Relaxed surfaces of Mg5Bi2Te2 (I-42d)

Miller indices refer to the conventional cell with roughly a = 13.2 Å, c = 26.4 Å. A slab's termination, or an adsorbate's site, needn't be the most stable one. Unless it was free, the lattice is the bulk crystal's, which may come from another functional.

A (110) slab (32 Bi, 80 Mg and 32 Te atoms), relaxed in r2SCAN+rVV10 with the first 72 atoms held:
144
Lattice="16.1474 0 0 -5.3254 15.244 0 0 0 31.1032" pbc="T T F"
Mg 12.032 8.61 11.904
Bi -1.295 9.531 11.948
Te 6.704 9.537 11.941
Mg 9.339 4.7 11.962
Mg 1.557 4.804 12.03
Bi 12.068 5.644 12.033
Te 4.162 5.77 12.017
Mg 4.077 8.575 12.008
Mg -4.025 14.261 11.982
Mg 6.739 0.953 12.081
Bi 1.368 1.909 12.14
Te 9.367 1.915 12.148
Mg -1.362 6.639 12.107
Mg 6.676 12.322 12.127
Mg -1.106 12.426 12.058
Bi 9.405 13.266 12.056
Te 1.5 13.392 12.071
Mg 14.694 0.988 12.185
Mg 7.988 8.641 14.236
Mg 5.388 4.672 14.272
Mg 0.204 8.625 14.346
Te 2.8 9.63 14.255
Mg -2.675 10.42 14.333
Mg 10.743 0.927 14.386
Te 5.424 1.881 14.381
Mg 13.483 4.585 14.417
Bi 0.109 5.655 14.381
Bi 8.095 5.716 14.381
Mg 10.84 6.711 14.429
Bi 10.713 9.589 14.381
Mg 2.754 12.419 14.377
Bi -2.641 13.339 14.381
Te 5.398 13.363 14.381
Mg 2.778 0.995 14.49
Te 13.39 1.803 14.507
Mg 10.71 12.475 14.526
Bi 4.06 5.701 16.622
Mg 3.999 8.668 16.577
Mg 6.802 12.499 16.635
Te 1.367 13.392 16.614
Mg 6.734 0.945 16.682
Te 1.337 1.79 16.745
Te 9.411 1.79 16.691
Mg 1.389 4.568 16.732
Mg 9.463 4.568 16.704
Mg -1.306 6.718 16.655
Bi -1.263 9.612 16.73
Bi 6.811 9.612 16.706
Mg 14.808 0.945 16.754
Bi 12.134 5.701 16.814
Mg 6.768 6.718 16.781
Mg -1.271 12.499 16.801
Te 9.441 13.392 16.822
Mg 12.073 8.668 16.859
Mg 10.851 0.995 18.946
Te 5.317 1.803 18.929
Mg 2.636 12.475 18.91
Mg 5.409 4.585 19.019
Mg 2.766 6.711 19.006
Mg 2.669 0.927 19.05
Te 13.498 1.881 19.055
Bi 0.021 5.716 19.055
Bi 8.182 5.655 19.055
Mg 8.278 8.625 19.09
Bi 2.64 9.589 19.055
Mg 5.399 10.42 19.103
Mg 10.827 12.419 19.059
Bi 5.433 13.339 19.054
Te -2.676 13.363 19.055
Mg 13.461 4.672 19.164
Mg -0.086 8.641 19.2
Te 10.874 9.63 19.181
Bi 9.404 1.867 7.02
Bi 1.505 13.334 7.026
Bi 1.262 1.985 7.189
Te 12.17 5.72 7.153
Te 6.896 9.274 7.245
Te -1.188 9.369 7.231
Bi 9.375 13.395 7.153
Te 4.326 5.691 7.288
Mg 4.095 14.341 7.389
Mg 14.666 1.046 7.525
Mg -4.185 14.444 7.602
Mg 6.893 0.826 7.911
Mg 1.929 4.662 7.904
Mg 9.89 4.448 7.965
Mg 4.466 8.32 8.009
Mg 12.557 8.292 7.959
Mg -0.689 11.933 8.007
Mg 7.06 11.856 7.986
Mg 13.35 4.884 9.482
Mg 0.114 8.6 9.537
Mg 10.462 1.14 9.637
Mg 8.068 8.512 9.645
Te 10.701 9.482 9.604
Mg 10.739 12.265 9.629
Mg 2.565 12.441 9.591
Bi -2.599 13.299 9.641
Mg 2.768 1.043 9.688
Mg -0.07 2.775 9.748
Mg 5.446 4.81 9.673
Bi 0.007 5.712 9.696
Te 8.105 5.701 9.699
Te 2.737 9.573 9.743
Mg 8.12 14.396 9.679
Bi 13.252 2.041 9.832
Bi 5.389 13.358 9.75
Te 5.362 2.023 9.876
Mg 6.572 0.994 21.334
Te 1.282 1.96 21.252
Bi 9.442 1.955 21.308
Mg 14.807 0.929 21.407
Bi 3.932 5.67 21.376
Te 12.167 5.776 21.398
Mg 6.692 6.62 21.36
Te -1.369 9.62 21.447
Bi 1.293 13.251 21.362
Te 9.546 13.354 21.37
Mg 1.211 4.743 21.537
Mg 9.53 4.853 21.472
Mg 12.18 8.605 21.47
Bi 6.748 9.53 21.516
Mg -1.551 12.464 21.509
Mg 4.064 14.251 21.532
Mg 3.928 8.617 21.626
Mg 6.849 12.48 21.558
Mg 13.876 4.501 23.135
Mg 0.348 8.289 23.141
Mg 11.294 12.091 23.098
Mg 11.319 0.749 23.219
Mg 2.83 0.761 23.169
Mg 8.696 8.418 23.227
Mg 3.086 11.882 23.243
Mg 5.397 4.514 23.429
Mg 8.05 2.852 23.573
Mg 0.045 14.215 23.687
Te 13.732 1.87 23.783
Te 0.065 5.667 23.862
Bi 8.003 5.693 23.901
Te 11.087 9.467 23.871
Bi 5.46 13.305 23.919
Te 2.708 9.31 24.014
Bi 5.468 1.777 24.118
Bi -2.561 13.352 24.136

A (110) slab (32 Bi, 80 Mg and 32 Te atoms), relaxed in r2SCAN+rVV10:
144
Lattice="16.1474 0 0 -5.3254 15.244 0 0 0 33.4359" pbc="T T F"
Bi 9.494 13.34 7.099
Bi 1.3 1.978 7.164
Te 6.971 9.247 7.185
Te 4.284 5.636 7.297
Mg 14.758 0.959 7.359
Mg -4.136 14.447 7.792
Mg 7.182 11.817 7.853
Mg 1.945 4.613 8.027
Mg 4.672 8.185 8.058
Te 10.816 9.391 9.416
Bi 5.417 13.417 9.421
Te 5.523 1.904 9.599
Bi 13.247 1.973 9.592
Mg 5.572 4.673 9.626
Te 8.146 5.651 9.554
Bi -0.161 5.753 9.646
Mg 8.239 8.418 9.579
Bi -2.465 13.211 9.593
Mg 8.26 14.271 9.6
Mg 2.95 0.992 9.742
Mg -0.018 2.696 9.687
Te 2.87 9.55 9.711
Mg 10.872 12.104 9.673
Mg 13.351 4.713 10.022
Mg 10.752 0.825 10.316
Mg 0.46 8.439 10.274
Mg 3.163 12.198 10.465
Mg 11.85 8.742 11.835
Te 6.736 9.574 11.824
Mg -4.003 14.248 11.826
Mg 9.184 4.79 11.878
Te 4.067 5.746 11.893
Mg 6.562 1.075 11.968
Bi -1.412 9.603 11.976
Mg 6.623 12.393 11.951
Mg -1.178 12.504 12.042
Bi 9.388 13.283 12.036
Bi 1.308 1.932 12.1
Mg 1.431 4.814 12.053
Bi 11.931 5.772 12.144
Mg 4.175 8.533 12.084
Te 1.436 13.467 12.144
Mg 14.669 0.975 12.192
Te 9.236 1.982 12.245
Mg -1.502 6.723 12.233
Mg 5.285 4.735 14.195
Mg 7.938 8.717 14.165
Te 2.757 9.685 14.215
Te 5.372 13.385 14.311
Mg 10.655 0.948 14.436
Te 5.334 1.944 14.368
Bi 0.04 5.718 14.415
Bi 8.007 5.783 14.358
Mg 0.141 8.696 14.387
Bi 10.665 9.678 14.412
Mg -2.727 10.501 14.402
Mg 2.717 12.487 14.442
Bi -2.687 13.401 14.381
Mg 2.691 1.047 14.463
Te 13.308 1.851 14.473
Mg 13.397 4.641 14.475
Mg 10.718 6.813 14.528
Mg 10.669 12.573 14.506
Bi 3.979 5.761 16.576
Mg 3.951 8.734 16.554
Mg 6.738 12.564 16.617
Te 1.303 13.464 16.639
Mg 6.635 1.018 16.677
Te 1.247 1.837 16.719
Te 9.321 1.837 16.717
Mg 9.381 4.613 16.668
Mg -1.382 6.779 16.695
Mg 6.692 6.779 16.741
Bi 6.768 9.671 16.659
Mg 14.708 1.018 16.759
Mg 1.307 4.613 16.767
Bi -1.306 9.671 16.777
Mg -1.336 12.564 16.819
Te 9.376 13.464 16.797
Bi 12.052 5.761 16.86
Mg 12.025 8.734 16.882
Mg 2.645 6.813 18.908
Mg 2.595 12.573 18.93
Mg 2.582 0.948 19
Mg 10.765 1.047 18.973
Te 5.235 1.851 18.963
Mg 5.323 4.641 18.96
Bi 8.113 5.718 19.021
Mg 8.215 8.696 19.049
Bi 2.592 9.678 19.024
Mg 5.347 10.501 19.034
Mg 10.79 12.487 18.994
Te 13.408 1.944 19.068
Bi -0.066 5.783 19.078
Te -2.702 13.385 19.125
Bi 5.386 13.401 19.055
Mg 13.358 4.735 19.241
Te 10.83 9.685 19.221
Mg -0.135 8.717 19.271
Mg 6.595 0.975 21.244
Te 1.163 1.982 21.191
Mg 6.572 6.723 21.203
Bi 9.382 1.932 21.336
Bi 3.857 5.772 21.292
Te 9.51 13.467 21.292
Mg 9.505 4.814 21.383
Mg 12.249 8.533 21.352
Mg 6.896 12.504 21.394
Bi 1.314 13.283 21.4
Mg 14.636 1.075 21.468
Te 12.14 5.746 21.543
Bi 6.662 9.603 21.46
Mg -1.451 12.393 21.485
Mg 1.11 4.79 21.558
Mg 3.777 8.742 21.601
Te -1.338 9.574 21.612
Mg 4.07 14.248 21.61
Mg 11.237 12.198 22.971
Mg 2.679 0.825 23.119
Mg 8.534 8.439 23.162
Mg 5.278 4.713 23.414
Mg 11.024 0.992 23.694
Mg 8.056 2.696 23.749
Te 10.944 9.55 23.725
Te 13.597 1.904 23.837
Bi 5.173 1.973 23.844
Mg 13.645 4.673 23.81
Bi 7.913 5.753 23.79
Mg 2.799 12.104 23.763
Bi 5.609 13.211 23.843
Mg 0.187 14.271 23.836
Te 0.073 5.651 23.882
Mg 0.166 8.418 23.857
Te 2.742 9.391 24.02
Bi -2.657 13.417 24.015
Mg 10.019 4.613 25.409
Mg 12.745 8.185 25.378
Mg -0.891 11.817 25.583
Mg 3.938 14.447 25.644
Mg 6.685 0.959 26.077
Te 12.358 5.636 26.139
Bi 9.374 1.978 26.272
Te -1.103 9.247 26.251
Bi 1.42 13.34 26.337

A (101) slab (16 Bi, 40 Mg and 16 Te atoms), relaxed in r2SCAN+rVV10 with the first 32 atoms held:
72
Lattice="13.2192 0 0 -6.6096 14.7327 0 0 0 27.6667" pbc="T T F"
Mg 8.17 2.143 11.517
Mg 4.845 9.5 11.535
Mg 1.727 2.367 11.616
Mg 11.577 2.162 11.74
Mg -1.623 9.583 11.655
Bi 6.669 7.391 12.343
Bi 3.381 0.017 12.358
Te 0.054 7.456 12.358
Bi 3.229 14.697 12.465
Mg 4.883 5.111 12.993
Mg -1.56 5.324 13.114
Mg 8.252 5.134 13.232
Mg -4.833 12.388 13.171
Mg 1.517 12.474 13.152
Mg 5.036 12.54 13.153
Bi 6.61 2.846 13.845
Bi 0 3.038 13.941
Te -3.126 10.308 13.893
Bi 3.304 10.308 13.893
Mg 1.642 0.75 14.554
Mg 1.517 8.143 14.634
Mg 5.036 8.077 14.633
Mg 8.386 8.228 14.615
Mg 5.05 0.559 14.671
Mg 11.492 0.773 14.792
Bi 3.229 5.92 15.321
Bi 9.99 5.866 15.427
Te 0.054 13.16 15.428
Bi 6.669 13.225 15.442
Mg 4.967 3.721 16.045
Mg -1.623 11.033 16.131
Mg 8.336 3.517 16.169
Bi -3.244 13.481 7.65
Te 6.888 5.971 7.886
Te 3.591 13.274 7.96
Mg 9.966 1.096 9.031
Mg -4.039 11.219 9.037
Mg 5.985 3.735 9.076
Te 7.034 1.253 9.165
Bi -0.214 1.666 9.306
Te 3.291 8.825 9.254
Te -2.898 8.757 9.397
Mg 2.219 11.508 9.409
Mg 5.228 6.869 9.764
Mg -4.909 14.226 9.768
Mg -1.625 13.913 9.871
Mg 8.624 6.706 9.969
Mg 5.232 13.789 10.152
Mg 1.937 6.848 10.547
Te 3.512 4.517 10.56
Bi 9.94 4.396 10.94
Bi 6.796 11.549 10.959
Te -0.009 11.786 10.977
Mg 1.577 3.69 16.312
Mg 4.729 10.963 16.264
Mg -4.927 11.063 16.445
Bi 3.369 1.518 16.826
Te 0.143 8.991 16.854
Mg -0.981 6.562 17.014
Bi 6.634 8.841 16.976
Mg 2.07 13.641 17.148
Te 10.087 1.356 17.161
Mg 5.051 6.419 17.496
Mg 8.15 6.42 17.543
Mg 5.28 13.667 18.155
Mg -4.39 14.14 18.161
Te -3.164 11.686 18.341
Bi 6.614 4.265 18.475
Te 0.242 4.686 18.549
Te 3.392 11.759 18.524
Mg -0.796 2.223 18.616
Te 0.247 0.118 19.966

A (103) slab (32 Bi, 80 Mg and 32 Te atoms), relaxed in r2SCAN+rVV10 with the first 80 atoms held:
144
Lattice="13.2192 0 0 -6.6096 23.8023 0 0 0 30.6561" pbc="T T F"
Mg 8.386 10.38 11.381
Mg 1.517 10.464 11.407
Mg 5.036 10.52 11.441
Mg -1.671 22.267 11.472
Mg 4.98 22.383 11.454
Bi -3.229 12.834 11.848
Bi 6.55 0.82 11.923
Bi 3.229 12.735 11.914
Te -0.054 0.842 11.986
Mg 1.56 15.096 12.173
Mg 8.184 3.175 12.327
Mg 11.702 3.184 12.393
Mg 4.967 15.002 12.376
Mg 8.336 15.242 12.37
Mg 4.833 3.175 12.48
Te -3.305 17.513 12.705
Te 0 5.486 12.839
Bi 3.305 17.364 12.803
Bi 6.61 5.522 12.893
Mg 1.671 19.74 13.15
Mg -4.98 19.678 13.25
Mg -1.623 7.734 13.278
Mg 4.845 7.747 13.424
Te -3.397 21.953 13.642
Te 0.054 9.93 13.724
Te 3.397 21.863 13.703
Bi 6.669 9.979 13.768
Mg 8.374 0.271 14.114
Mg -1.56 12.156 14.125
Mg 8.252 12.38 14.118
Mg 1.623 0.401 14.182
Mg 4.883 12.281 14.336
Bi 0 14.551 14.543
Te 3.126 2.71 14.632
Bi 9.915 2.71 14.632
Bi 6.61 14.67 14.721
Mg -1.727 16.94 14.928
Mg 1.623 5.019 15.081
Mg 8.374 5.148 15.15
Mg 1.642 16.841 15.146
Mg 5.05 17.066 15.139
Bi 0.06 19.242 15.495
Te 6.664 19.292 15.54
Te 3.213 7.268 15.621
Te 10.007 7.359 15.561
Mg -1.765 21.474 15.84
Mg 1.63 9.543 16.014
Mg 4.986 21.487 15.985
Mg 8.281 9.482 16.114
Bi 0 23.699 16.371
Te 6.61 23.735 16.425
Bi 9.914 11.857 16.46
Te 3.305 11.709 16.559
Mg 4.833 2.244 16.783
Mg 8.184 2.244 16.936
Mg 11.702 2.235 16.871
Mg 1.727 13.98 16.893
Mg -1.642 14.219 16.887
Mg 8.17 14.125 17.091
Te -0.054 4.577 17.278
Bi 6.55 4.599 17.341
Bi -3.381 16.487 17.35
Bi 3.381 16.388 17.416
Mg -1.63 6.838 17.81
Mg 4.939 6.954 17.792
Mg -1.574 18.701 17.823
Mg -5.092 18.758 17.857
Mg 1.777 18.842 17.882
Te 0 9.081 18.253
Te 6.61 9.128 18.323
Bi -3.305 21.006 18.288
Te 3.483 21.006 18.288
Mg 1.777 23.169 18.694
Mg -5.092 23.253 18.719
Mg -1.671 11.255 18.784
Mg 4.98 11.371 18.766
Mg -1.574 23.31 18.753
Bi 3.229 1.722 19.226
Bi 9.99 1.821 19.161
Bi -0.06 13.609 19.236
Bi 6.929 1.738 6.99
Mg 5.205 3.893 7.831
Mg 8.344 4.01 7.781
Bi 6.712 6.372 7.99
Te 0.092 6.507 8.283
Bi -2.739 22.552 8.849
Mg 5.319 8.597 8.894
Bi 6.723 11.023 8.948
Te 0.305 11.184 9.007
Mg -0.946 8.837 9.165
Te 3.184 22.699 9.214
Mg 5.218 1.211 9.286
Mg 0.415 22.33 9.259
Mg 8.454 1.242 9.519
Mg 4.984 13.237 9.72
Mg 8.098 13.31 9.807
Te 0.179 15.652 9.815
Bi 6.563 15.659 9.922
Bi 3.221 3.482 9.96
Bi 10.037 3.596 10.069
Mg -0.97 13.25 10.223
Mg 2.267 0.646 10.305
Mg -1.571 5.803 10.268
Mg 5.046 5.756 10.435
Mg 1.715 5.867 10.448
Mg 8.231 5.968 10.499
Bi 3.344 8.207 10.944
Te 10.128 8.18 10.901
Te 6.835 20.341 10.931
Mg -1.203 17.678 10.971
Te 0.072 20.071 10.962
Mg 5.439 18.079 11.051
Mg 2.014 4.421 19.125
Mg 4.913 23.276 19.241
Te 6.607 13.592 19.276
Mg 5.147 4.121 19.845
Mg 8.294 4.374 19.763
Mg 4.989 15.814 19.846
Mg -1.723 15.93 19.849
Mg 1.693 15.927 19.841
Mg 2.193 8.689 19.885
Mg 8.762 8.686 20.01
Te 6.534 18.13 19.99
Te 10.157 6.375 20.119
Bi 0.1 18.409 20.342
Bi 3.57 6.369 20.371
Mg 8.821 13.207 20.88
Mg -2.087 20.519 20.916
Mg 2.015 20.689 20.913
Mg 2.119 12.979 20.982
Te 3.561 10.724 21.058
Te 10.077 10.813 21.074
Te 6.777 23.069 21.084
Bi 0.037 22.738 21.178
Mg 8.213 1.419 21.383
Mg 5.138 1.472 21.401
Mg -4.557 17.578 21.676
Mg 6.559 20.388 21.722
Bi 3.411 15.191 22.127
Te -3.167 15.305 22.103
Bi 6.77 3.666 22.216
Mg 2.64 17.827 22.229
Te -4.018 19.951 22.827
Te 3.855 20.168 22.834

A (112) slab (32 Bi, 80 Mg and 32 Te atoms), relaxed in r2SCAN+rVV10 with the first 68 atoms held:
144
Lattice="16.1474 0 0 0 18.6948 0 0 0 27.8736" pbc="T T F"
Mg 14.882 6.928 11.003
Mg 2.686 9.239 10.975
Mg 10.76 14.13 10.975
Mg 6.808 16.441 11.003
Mg 2.657 4.678 11.1
Mg 6.517 6.996 11.107
Mg 14.591 16.372 11.107
Mg 10.731 18.69 11.1
Mg 2.775 0.145 11.156
Mg 6.682 2.254 11.181
Mg 14.756 2.419 11.181
Mg 10.848 4.529 11.156
Bi 12.153 6.999 11.948
Bi 4.079 16.37 11.948
Te 8.087 0 12.044
Bi 16.126 0 12.02
Te 0.013 4.674 12.044
Bi 8.052 4.673 12.02
Bi 7.965 9.347 11.958
Bi 16.126 9.347 12.02
Bi 4.014 11.588 12.004
Bi 12.088 11.78 12.004
Bi 8.053 14.021 12.02
Bi 16.039 14.021 11.958
Te 12.118 2.233 12.073
Te 4.044 2.44 12.073
Te 3.911 6.984 12.073
Te 11.985 16.385 12.073
Mg 9.436 7.073 12.943
Mg 1.362 16.295 12.943
Mg 13.382 9.396 13.014
Mg 9.38 11.622 13.022
Mg 1.306 11.747 13.022
Mg 5.308 13.973 13.014
Mg 8.068 0.005 14.852
Mg 16.032 0.109 14.921
Mg 12.076 2.301 14.871
Mg 4.002 2.373 14.871
Mg 7.959 4.565 14.921
Mg 16.141 4.669 14.852
Mg 12.189 6.87 14.913
Mg 3.997 6.974 14.878
Mg 0.086 9.203 14.944
Mg 7.87 9.312 14.929
Mg 15.944 14.057 14.929
Mg 8.159 14.166 14.944
Mg 12.071 16.394 14.878
Mg 4.116 16.499 14.913
Mg 4.075 11.544 14.971
Mg 12.148 11.825 14.971
Te 5.42 0.126 15.728
Te 9.399 2.31 15.715
Te 1.326 2.364 15.715
Te 13.494 4.547 15.728
Te 13.386 0 15.806
Te 5.312 4.674 15.806
Te 1.37 6.907 15.84
Bi 9.369 6.915 15.834
Bi 1.295 16.454 15.834
Te 9.443 16.462 15.84
Te 5.274 9.221 15.934
Bi 13.508 9.347 15.893
Bi 1.263 11.673 15.915
Bi 9.337 11.696 15.915
Bi 5.434 14.021 15.893
Te 13.347 14.147 15.934
Mg 10.749 9.299 16.723
Mg 2.675 14.069 16.723
Mg 9.373 2.275 7.819
Mg 1.299 2.399 7.819
Mg 5.226 4.72 7.861
Mg 13.299 18.648 7.861
Bi 6.653 7.096 8.034
Mg 9.463 7.193 8.003
Mg 1.389 16.176 8.003
Bi 14.727 16.272 8.034
Bi 6.612 2.314 8.14
Bi 14.685 2.359 8.14
Bi 10.746 4.687 8.059
Te 10.899 9.52 8.114
Te 14.752 11.566 8.15
Te 6.679 11.803 8.15
Te 2.825 13.849 8.114
Bi 2.673 18.681 8.059
Te 14.681 7.108 8.16
Mg 1.22 7.227 8.223
Te 2.816 9.405 8.154
Te 10.89 13.964 8.154
Mg 9.294 16.142 8.223
Te 6.607 16.26 8.16
Te 2.52 4.822 8.256
Te 10.593 18.546 8.256
Mg 1.282 11.641 8.638
Mg 9.356 11.727 8.638
Mg 13.389 4.73 8.948
Mg 5.316 18.639 8.948
Mg 8.031 4.714 9.22
Mg 5.542 9.434 9.178
Mg 13.616 13.935 9.178
Mg 16.105 18.654 9.22
Mg 13.458 9.353 9.341
Mg 5.385 14.016 9.341
Mg 10.686 9.362 10.977
Mg 6.704 11.684 11.016
Mg 14.778 11.684 11.016
Mg 2.612 14.006 10.977
Mg 5.382 0.145 18.524
Mg 9.406 2.192 18.529
Mg 1.333 2.482 18.529
Mg 13.455 4.529 18.524
Mg 5.324 4.845 18.649
Mg 13.397 18.524 18.649
Mg 1.458 7.137 18.685
Mg 9.531 16.231 18.685
Mg 9.11 7.049 18.838
Mg 5.32 9.305 18.842
Mg 13.394 14.064 18.842
Mg 1.036 16.319 18.838
Mg 13.539 9.604 18.946
Mg 5.465 13.764 18.946
Mg 1.248 11.507 19.034
Mg 9.322 11.861 19.034
Bi 14.749 6.975 19.515
Bi 6.675 16.393 19.515
Bi 10.703 9.364 19.636
Bi 2.629 14.004 19.636
Bi 2.529 0.085 19.733
Bi 10.603 4.589 19.733
Te 2.682 9.313 19.728
Te 6.718 11.522 19.748
Te 14.792 11.847 19.748
Te 10.756 14.055 19.728
Bi 14.772 2.167 19.837
Bi 6.698 2.506 19.837
Te 6.558 6.991 19.759
Te 14.632 16.377 19.759
Bi 2.605 4.739 19.934
Bi 10.679 18.629 19.934
Mg 12.048 6.967 20.287
Mg 3.975 16.401 20.287
Mg 7.892 0.023 20.541
Mg 15.966 4.65 20.541
Mg 3.94 2.347 20.594
Mg 12.013 2.326 20.594

A (112) slab (32 Bi, 80 Mg and 32 Te atoms), relaxed in r2SCAN+rVV10 with the first 68 atoms held:
144
Lattice="16.1474 0 0 0 18.6948 0 0 0 27.8736" pbc="T T F"
Mg 14.882 6.928 11.003
Mg 2.686 9.239 10.975
Mg 10.76 14.13 10.975
Mg 6.808 16.441 11.003
Mg 2.657 4.678 11.1
Mg 6.517 6.996 11.107
Mg 14.591 16.372 11.107
Mg 10.731 18.69 11.1
Mg 2.775 0.145 11.156
Mg 6.682 2.254 11.181
Mg 14.756 2.419 11.181
Mg 10.848 4.529 11.156
Bi 12.153 6.999 11.948
Bi 4.079 16.37 11.948
Te 8.087 0 12.044
Bi 16.126 0 12.02
Te 0.013 4.674 12.044
Bi 8.052 4.673 12.02
Bi 7.965 9.347 11.958
Bi 16.126 9.347 12.02
Bi 4.014 11.588 12.004
Bi 12.088 11.78 12.004
Bi 8.053 14.021 12.02
Bi 16.039 14.021 11.958
Te 12.118 2.233 12.073
Te 4.044 2.44 12.073
Te 3.911 6.984 12.073
Te 11.985 16.385 12.073
Mg 9.436 7.073 12.943
Mg 1.362 16.295 12.943
Mg 13.382 9.396 13.014
Mg 9.38 11.622 13.022
Mg 1.306 11.747 13.022
Mg 5.308 13.973 13.014
Mg 8.068 0.005 14.852
Mg 16.032 0.109 14.921
Mg 12.076 2.301 14.871
Mg 4.002 2.373 14.871
Mg 7.959 4.565 14.921
Mg 16.141 4.669 14.852
Mg 12.189 6.87 14.913
Mg 3.997 6.974 14.878
Mg 0.086 9.203 14.944
Mg 7.87 9.312 14.929
Mg 15.944 14.057 14.929
Mg 8.159 14.166 14.944
Mg 12.071 16.394 14.878
Mg 4.116 16.499 14.913
Mg 4.075 11.544 14.971
Mg 12.148 11.825 14.971
Te 5.42 0.126 15.728
Te 9.399 2.31 15.715
Te 1.326 2.364 15.715
Te 13.494 4.547 15.728
Te 13.386 0 15.806
Te 5.312 4.674 15.806
Te 1.37 6.907 15.84
Bi 9.369 6.915 15.834
Bi 1.295 16.454 15.834
Te 9.443 16.462 15.84
Te 5.274 9.221 15.934
Bi 13.508 9.347 15.893
Bi 1.263 11.673 15.915
Bi 9.337 11.696 15.915
Bi 5.434 14.021 15.893
Te 13.347 14.147 15.934
Mg 10.749 9.299 16.723
Mg 2.675 14.069 16.723
Mg 9.384 2.265 7.814
Mg 1.31 2.408 7.814
Mg 5.224 4.742 7.84
Mg 13.298 18.627 7.84
Bi 10.723 4.697 8.022
Bi 6.679 7.1 8.02
Mg 9.495 7.241 8.015
Mg 1.421 16.127 8.015
Bi 14.753 16.269 8.02
Bi 2.65 18.672 8.022
Bi 6.621 2.341 8.126
Bi 14.695 2.333 8.126
Te 10.889 9.58 8.102
Te 2.815 13.788 8.102
Te 2.526 4.828 8.247
Te 14.697 7.106 8.156
Te 2.771 9.474 8.159
Te 14.828 11.546 8.157
Te 6.755 11.823 8.157
Te 10.844 13.895 8.159
Te 6.623 16.262 8.156
Te 10.6 18.54 8.247
Mg 1.246 7.244 8.291
Mg 9.32 16.124 8.291
Mg 13.39 4.718 8.751
Mg 5.317 18.651 8.751
Mg 5.51 9.471 8.944
Mg 13.584 13.897 8.944
Mg 1.289 11.679 9.117
Mg 9.362 11.69 9.117
Mg 8.037 4.73 9.233
Mg 16.111 18.639 9.233
Mg 13.437 9.363 9.314
Mg 5.363 14.006 9.314
Mg 10.703 9.334 10.955
Mg 6.687 11.685 11.016
Mg 14.761 11.683 11.016
Mg 2.629 14.034 10.955
Mg 5.339 0.109 18.537
Mg 9.328 2.232 18.543
Mg 1.254 2.442 18.543
Mg 13.413 4.564 18.537
Mg 5.307 4.817 18.673
Mg 1.444 7.125 18.704
Mg 9.518 16.244 18.704
Mg 13.381 18.551 18.673
Mg 9.057 7.063 18.889
Mg 5.293 9.308 18.853
Mg 13.366 14.06 18.853
Mg 0.983 16.305 18.889
Mg 13.509 9.608 18.978
Mg 5.435 13.76 18.978
Mg 1.215 11.51 19.06
Mg 9.289 11.858 19.06
Bi 2.514 0.03 19.629
Bi 10.588 4.644 19.629
Bi 14.776 7.014 19.552
Bi 10.679 9.372 19.627
Bi 2.605 13.997 19.627
Bi 6.703 16.355 19.552
Te 2.665 9.32 19.719
Te 10.739 14.048 19.719
Bi 14.748 2.21 19.826
Bi 6.674 2.464 19.826
Te 6.507 6.995 19.763
Te 6.692 11.518 19.76
Te 14.766 11.85 19.76
Te 14.58 16.374 19.763
Bi 2.601 4.693 19.875
Bi 10.675 18.675 19.875
Mg 12.057 6.97 20.238
Mg 3.983 16.399 20.238
Mg 7.918 0.014 20.526
Mg 3.93 2.292 20.528
Mg 12.004 2.381 20.528
Mg 15.992 4.66 20.526
